Relaxed structures: Pn-3m Ag2O(100) on R-3c MgCO3(10-14)

3 cells of Ag2O(100) on 2 of MgCO3(10-14), with [010] along [1-210]; the film is strained by +2.4% and −2.3% in the plane and +0.0% along its normal. The learned potential PET-MAD placed the film on the substrate, for up to three pairs of terminations. DFT then relaxed up to 6 Å on each side of the interface, with the rest of the substrate held and the rest of the film rigid, and the same atoms of each slab alone.

The strained slab of Pn-3m Ag2O(100) alone (60 Ag and 30 O atoms), relaxed in r2SCAN+rVV10:
90
Lattice="4.619 0 0 0 14.5215 0 0 0 35.84" pbc="T T F"
Ag 2.829 11.78 6.937
Ag 1.855 14.427 6.901
O 0.468 11.606 7.122
O 0.461 1.507 7.21
Ag 1.395 5.138 7.398
O 0.139 6.847 7.72
Ag 1.518 2.643 8.515
Ag 4.369 10.164 8.54
Ag 3.975 0.462 8.567
Ag 1.549 7.87 8.792
Ag 3.697 5.534 8.879
Ag 1.161 12.63 8.897
O 2.588 3.952 9.714
O 2.941 9.139 9.707
O 2.747 13.807 9.781
Ag 3.783 2.791 10.915
Ag 1.652 10.225 10.905
Ag 1.589 0.464 10.979
Ag 1.422 5.122 10.964
Ag 3.905 7.811 10.967
Ag 3.796 12.558 11.014
O 0.323 1.587 12.12
O 0.323 6.428 12.12
O 0.323 11.268 12.12
Ag 3.787 0.373 13.301
Ag 1.475 2.8 13.299
Ag 3.787 5.213 13.301
Ag 1.475 7.64 13.299
Ag 3.787 10.054 13.301
Ag 1.475 12.481 13.299
O 2.631 4.004 14.484
O 2.631 8.845 14.484
O 2.631 13.685 14.484
Ag 1.479 0.381 15.663
Ag 3.788 2.796 15.665
Ag 1.479 5.222 15.663
Ag 3.788 7.636 15.665
Ag 1.479 10.062 15.663
Ag 3.788 12.477 15.665
O 0.323 1.587 16.849
O 0.323 6.428 16.849
O 0.323 11.268 16.849
Ag 3.787 0.373 18.03
Ag 1.475 2.8 18.028
Ag 3.787 5.213 18.03
Ag 1.475 7.64 18.028
Ag 3.787 10.054 18.03
Ag 1.475 12.481 18.028
O 2.631 4.004 19.213
O 2.631 8.845 19.213
O 2.631 13.685 19.213
Ag 1.479 0.381 20.391
Ag 3.788 2.796 20.394
Ag 1.479 5.222 20.391
Ag 3.788 7.636 20.394
Ag 1.479 10.062 20.391
Ag 3.788 12.477 20.394
O 0.323 1.587 21.577
O 0.323 6.428 21.577
O 0.323 11.268 21.577
Ag 3.787 0.373 22.759
Ag 1.475 2.8 22.757
Ag 3.787 5.213 22.759
Ag 1.475 7.64 22.757
Ag 3.787 10.054 22.759
Ag 1.475 12.481 22.757
O 2.631 4.004 23.942
O 2.631 8.845 23.942
O 2.631 13.685 23.942
Ag 1.485 0.402 25.131
Ag 3.809 2.801 25.124
Ag 1.485 5.242 25.131
Ag 3.809 7.641 25.124
Ag 1.485 10.083 25.131
Ag 3.809 12.482 25.124
O 0.356 1.621 26.345
O 0.356 6.461 26.345
O 0.356 11.302 26.345
Ag 1.445 3.051 27.409
Ag 1.445 7.891 27.409
Ag 1.445 12.732 27.409
Ag 3.645 0.463 27.454
Ag 3.645 5.303 27.454
Ag 3.645 10.144 27.454
O 2.372 4.33 28.707
O 2.372 9.171 28.707
O 2.372 14.011 28.707
Ag 3.821 2.747 28.942
Ag 3.821 7.587 28.942
Ag 3.821 12.428 28.942
